Relaxed structures: R3c BiAlO3(11-20) on P63/mmc WS2(0001)

2 cells of BiAlO3(11-20) on 10 of WS2(0001), with [1-10-1] along [1-100]; the film is strained by +4.4% and +1.7% in the plane and −1.6% along its normal. The learned potential PET-MAD placed the film on the substrate, for up to three pairs of terminations. DFT then relaxed up to 6 Å on each side of the interface, with the rest of the substrate held and the rest of the film rigid, and the same atoms of each slab alone.

The interface (28 Al, 28 Bi, 84 O, 80 S and 40 W atoms), relaxed in r2SCAN+rVV10:
260
Lattice="0 5.4861 0 -15.837 0 0 0 0 56" pbc="T T F"
S -14.252 0.913 6.771
S -11.085 0.913 6.771
S -7.917 0.913 6.771
S -4.75 0.913 6.771
S -1.582 0.913 6.771
S -12.668 3.656 6.771
S -9.501 3.656 6.771
S -6.334 3.656 6.771
S -3.166 3.656 6.771
S 0.001 3.656 6.771
W -12.67 1.827 8.333
W -9.503 1.827 8.333
W -6.335 1.827 8.333
W -3.168 1.827 8.333
W -0.001 1.827 8.333
W -14.254 4.57 8.333
W -11.086 4.57 8.333
W -7.919 4.57 8.333
W -4.752 4.57 8.333
W -1.584 4.57 8.333
S -14.253 0.914 9.895
S -11.086 0.914 9.895
S -7.918 0.914 9.895
S -4.751 0.914 9.895
S -1.584 0.914 9.895
S -12.669 3.657 9.895
S -9.502 3.657 9.895
S -6.335 3.657 9.895
S -3.167 3.657 9.895
S 0 3.657 9.895
S -12.67 1.829 12.948
S -9.502 1.829 12.948
S -6.335 1.829 12.948
S -3.167 1.829 12.948
S 0 1.829 12.948
S -14.253 4.572 12.948
S -11.086 4.572 12.948
S -7.918 4.572 12.948
S -4.751 4.572 12.948
S -1.584 4.572 12.948
W -14.253 0.914 14.51
W -11.086 0.914 14.51
W -7.918 0.914 14.51
W -4.751 0.914 14.51
W -1.584 0.914 14.51
W -12.67 3.657 14.51
W -9.502 3.657 14.51
W -6.335 3.657 14.51
W -3.167 3.657 14.51
W 0 3.657 14.51
S -12.67 1.829 16.072
S -9.502 1.829 16.072
S -6.335 1.829 16.072
S -3.167 1.829 16.072
S 0 1.829 16.072
S -14.253 4.572 16.072
S -11.086 4.572 16.072
S -7.918 4.572 16.072
S -4.751 4.572 16.072
S -1.584 4.572 16.072
S -14.253 0.914 19.158
S -11.086 0.914 19.158
S -7.918 0.914 19.158
S -4.751 0.914 19.158
S -1.584 0.914 19.158
S -12.67 3.657 19.158
S -9.502 3.657 19.158
S -6.335 3.657 19.158
S -3.167 3.657 19.158
S 0 3.657 19.158
W -12.67 1.829 20.72
W -9.502 1.829 20.72
W -6.335 1.829 20.72
W -3.167 1.829 20.72
W 0 1.829 20.72
W -14.253 4.572 20.72
W -11.086 4.572 20.72
W -7.918 4.572 20.72
W -4.751 4.572 20.72
W -1.584 4.572 20.72
S -14.253 0.914 22.281
S -11.086 0.914 22.281
S -7.918 0.914 22.281
S -4.751 0.914 22.281
S -1.584 0.914 22.281
S -12.67 3.657 22.281
S -9.502 3.657 22.281
S -6.335 3.657 22.281
S -3.167 3.657 22.281
S 0 3.657 22.281
S -12.682 1.806 25.319
S -9.501 1.812 25.338
S -0.016 1.807 25.334
S -14.27 4.562 25.324
S -11.089 4.553 25.327
S -1.603 4.557 25.341
S -6.342 1.817 25.366
S -3.189 1.811 25.353
S -7.921 4.553 25.364
S -4.765 4.555 25.377
W -14.263 0.901 26.897
W -11.099 0.901 26.888
W -7.932 0.901 26.918
W -4.762 0.904 26.933
W -1.594 0.901 26.909
W -12.688 3.636 26.873
W -9.519 3.635 26.908
W -6.35 3.635 26.937
W -3.168 3.633 26.921
W -0.007 3.637 26.891
S -11.126 4.554 28.435
S -12.674 1.821 28.451
S -9.524 1.806 28.461
S -6.356 1.809 28.499
S -3.174 1.81 28.479
S -0.004 1.812 28.475
S -14.257 4.553 28.458
S -7.949 4.555 28.491
S -4.748 4.551 28.491
S -1.568 4.556 28.456
O -10.427 0.281 31.073
O -2.534 0.255 31.059
O -10.274 3.138 31.091
O -2.394 3.103 31.096
O -13.181 0.933 31.369
O -5.241 0.95 31.37
Bi -12.162 4.596 31.733
Bi -4.273 4.585 31.742
Bi -0.99 4.432 31.947
Al -10.038 1.707 32.02
Al -2.149 1.675 32.028
Bi -8.884 4.457 31.983
O -0.376 1.344 32.233
O -8.27 1.371 32.218
Al -14.458 1.227 32.505
Al -6.52 1.247 32.504
O -10.54 4.845 33.37
O -2.598 4.842 33.364
O -13.995 2.617 33.472
O -6.066 2.633 33.474
O -14.223 5.35 33.632
O -6.3 5.359 33.623
O -10.454 2.172 33.695
O -2.548 2.163 33.703
O -0.481 3.642 34.617
O -8.396 3.653 34.611
Al -14.428 3.915 34.745
Al -6.504 3.927 34.744
Bi -8.641 1.431 34.943
Bi -0.728 1.42 34.939
Bi -12.625 1.453 34.894
Bi -4.697 1.463 34.901
Al -10.454 3.802 34.859
Al -2.523 3.803 34.858
O -12.303 3.656 35.162
O -4.378 3.666 35.161
O -14.42 2.199 36.007
O -6.503 2.207 36.01
O -10.13 5.214 36.086
O -2.211 5.214 36.086
O -10.12 2.457 36.249
O -2.207 2.455 36.249
O -14.385 4.947 36.327
O -6.466 4.953 36.325
O -12.333 0.922 37.3
O -4.415 0.922 37.3
Al -14.418 1.08 37.493
Al -10.459 1.08 37.482
Al -6.5 1.08 37.493
Al -2.541 1.08 37.482
Bi -12.645 4.116 37.488
Bi -8.686 4.116 37.485
Bi -4.727 4.116 37.488
Bi -0.767 4.116 37.485
O -8.374 0.92 37.671
O -0.455 0.92 37.671
O -14.116 2.478 38.723
O -6.197 2.478 38.723
O -10.416 4.974 38.652
O -2.497 4.974 38.652
O -14.115 5.22 38.884
O -6.197 5.22 38.884
O -10.416 2.234 38.954
O -2.497 2.234 38.954
O -8.374 3.665 39.932
O -0.456 3.665 39.932
Bi -12.645 1.373 40.117
Bi -8.686 1.373 40.12
Bi -4.726 1.373 40.117
Bi -0.767 1.373 40.12
Al -14.418 3.823 40.114
Al -10.459 3.823 40.126
Al -6.5 3.823 40.114
Al -2.54 3.823 40.126
O -12.333 3.663 40.303
O -4.415 3.663 40.303
O -14.375 2.231 41.284
O -6.457 2.231 41.284
O -10.156 5.221 41.355
O -2.238 5.221 41.355
O -10.156 2.477 41.516
O -2.237 2.477 41.516
O -14.375 4.977 41.587
O -6.456 4.977 41.587
O -12.333 0.922 42.564
O -4.415 0.922 42.564
Al -10.459 1.08 42.747
Al -2.541 1.08 42.747
Bi -8.686 4.116 42.75
Bi -0.767 4.116 42.75
Al -14.418 1.08 42.758
Al -6.5 1.08 42.758
Bi -12.645 4.116 42.752
Bi -4.727 4.116 42.752
O -8.374 0.92 42.935
O -0.455 0.92 42.935
O -14.061 2.533 43.898
O -6.143 2.533 43.898
O -10.416 4.974 43.917
O -2.497 4.974 43.917
O -10.432 2.232 44.242
O -2.514 2.232 44.242
O -14.124 5.234 44.169
O -6.206 5.234 44.169
Bi -12.626 1.378 45.236
Bi -4.707 1.378 45.236
O -8.395 3.677 45.183
O -0.476 3.677 45.183
Al -10.413 3.806 45.417
Al -2.495 3.806 45.417
Al -14.448 3.855 45.4
Al -6.529 3.855 45.4
Bi -8.661 1.381 45.456
Bi -0.742 1.381 45.456
O -12.294 3.591 45.658
O -4.376 3.591 45.658
O -14.453 2.201 46.296
O -6.535 2.201 46.296
O -10.177 5.166 46.663
O -2.258 5.166 46.663
O -10.109 2.43 46.882
O -2.19 2.43 46.882
O -14.196 4.947 46.937
O -6.278 4.947 46.937
Al -10.716 1.005 47.809
Al -2.798 1.005 47.809
O -12.456 1.327 47.764
O -4.538 1.327 47.764
Al -14.349 1.318 47.854
Al -6.431 1.318 47.854
Bi -12.709 3.799 48.046
Bi -4.791 3.799 48.046
O -8.1 0.844 48.155
O -0.182 0.844 48.155
Bi -8.84 4.413 48.422
Bi -0.921 4.413 48.422
O -14.282 2.787 48.912
O -6.364 2.787 48.912
O -10.427 0.043 49.243
O -2.508 0.043 49.243

The strained slab of R3c BiAlO3(11-20) alone (28 Al, 28 Bi and 84 O atoms), relaxed in r2SCAN+rVV10:
140
Lattice="0 5.4861 0 -15.837 0 0 0 0 32" pbc="T T F"
O -10.419 0.266 6.907
O -2.501 0.266 6.907
O -10.258 3.131 6.92
O -2.339 3.13 6.92
O -13.164 0.934 7.227
O -5.246 0.934 7.227
Bi -12.144 4.604 7.591
Bi -4.225 4.604 7.591
Al -10.037 1.7 7.849
Al -2.118 1.7 7.849
Bi -8.892 4.445 7.842
Bi -0.974 4.444 7.843
O -8.27 1.362 8.082
O -0.351 1.361 8.082
Al -14.437 1.235 8.366
Al -6.519 1.235 8.366
O -10.537 4.841 9.225
O -2.618 4.841 9.225
O -13.983 2.626 9.331
O -6.065 2.626 9.331
O -10.453 2.169 9.533
O -2.535 2.168 9.533
O -14.217 5.36 9.499
O -6.299 5.361 9.499
O -8.398 3.649 10.466
O -0.48 3.649 10.466
Al -14.421 3.919 10.604
Al -6.503 3.92 10.604
Al -10.452 3.799 10.718
Al -2.534 3.799 10.719
Bi -8.649 1.425 10.788
Bi -0.73 1.424 10.787
Bi -12.621 1.455 10.758
Bi -4.703 1.455 10.758
O -12.3 3.661 11.022
O -4.382 3.661 11.022
O -14.42 2.198 11.866
O -6.501 2.198 11.866
O -10.13 5.209 11.943
O -2.211 5.209 11.944
O -10.127 2.449 12.099
O -2.208 2.449 12.099
O -14.385 4.944 12.188
O -6.467 4.944 12.188
O -12.334 0.918 13.159
O -4.415 0.918 13.159
Al -10.46 1.076 13.341
Al -2.541 1.076 13.341
Bi -12.646 4.112 13.347
Bi -8.686 4.112 13.344
Bi -4.727 4.112 13.347
Bi -0.767 4.112 13.344
Al -14.418 1.076 13.352
Al -6.5 1.076 13.352
O -8.374 0.916 13.53
O -0.456 0.916 13.53
O -10.416 4.97 14.511
O -2.498 4.97 14.511
O -14.116 2.474 14.582
O -6.197 2.474 14.582
O -14.115 5.216 14.743
O -6.197 5.216 14.743
O -10.416 2.23 14.813
O -2.497 2.23 14.813
O -8.374 3.661 15.791
O -0.456 3.661 15.791
Bi -12.645 1.369 15.976
Bi -8.686 1.369 15.979
Bi -4.727 1.369 15.976
Bi -0.768 1.369 15.979
Al -14.419 3.819 15.973
Al -10.459 3.819 15.985
Al -6.5 3.819 15.973
Al -2.541 3.819 15.985
O -12.334 3.659 16.162
O -4.415 3.659 16.162
O -14.375 2.227 17.143
O -6.457 2.227 17.143
O -10.157 5.217 17.215
O -2.238 5.217 17.215
O -10.156 2.473 17.375
O -2.238 2.473 17.375
O -14.375 4.973 17.446
O -6.457 4.973 17.446
O -12.334 0.918 18.423
O -4.415 0.918 18.423
Al -14.418 1.076 18.617
Al -10.46 1.076 18.606
Al -6.5 1.076 18.617
Al -2.541 1.076 18.606
Bi -12.646 4.112 18.611
Bi -8.686 4.112 18.609
Bi -4.727 4.112 18.611
Bi -0.767 4.112 18.609
O -8.374 0.916 18.794
O -0.456 0.916 18.794
O -14.061 2.529 19.757
O -6.143 2.529 19.757
O -10.416 4.97 19.776
O -2.498 4.97 19.776
O -14.125 5.23 20.029
O -6.206 5.23 20.029
O -10.433 2.228 20.101
O -2.514 2.228 20.101
O -8.395 3.673 21.042
O -0.477 3.673 21.042
Bi -12.626 1.374 21.095
Bi -4.708 1.374 21.095
Bi -8.661 1.377 21.316
Bi -0.742 1.377 21.316
Al -10.414 3.802 21.276
Al -2.495 3.802 21.276
Al -14.448 3.851 21.259
Al -6.53 3.851 21.259
O -12.295 3.587 21.517
O -4.376 3.587 21.517
O -14.454 2.197 22.155
O -6.535 2.197 22.155
O -10.177 5.162 22.522
O -2.259 5.162 22.522
O -10.109 2.426 22.741
O -2.191 2.426 22.741
O -14.196 4.943 22.796
O -6.278 4.943 22.796
O -12.457 1.323 23.623
O -4.538 1.323 23.623
Al -10.716 1.001 23.668
Al -2.798 1.001 23.668
Al -14.35 1.314 23.713
Al -6.431 1.314 23.713
Bi -12.71 3.795 23.905
Bi -4.791 3.795 23.905
O -8.101 0.84 24.014
O -0.182 0.84 24.014
Bi -8.84 4.409 24.282
Bi -0.922 4.409 24.282
O -14.283 2.783 24.771
O -6.364 2.783 24.771
O -10.427 0.039 25.102
O -2.508 0.039 25.102
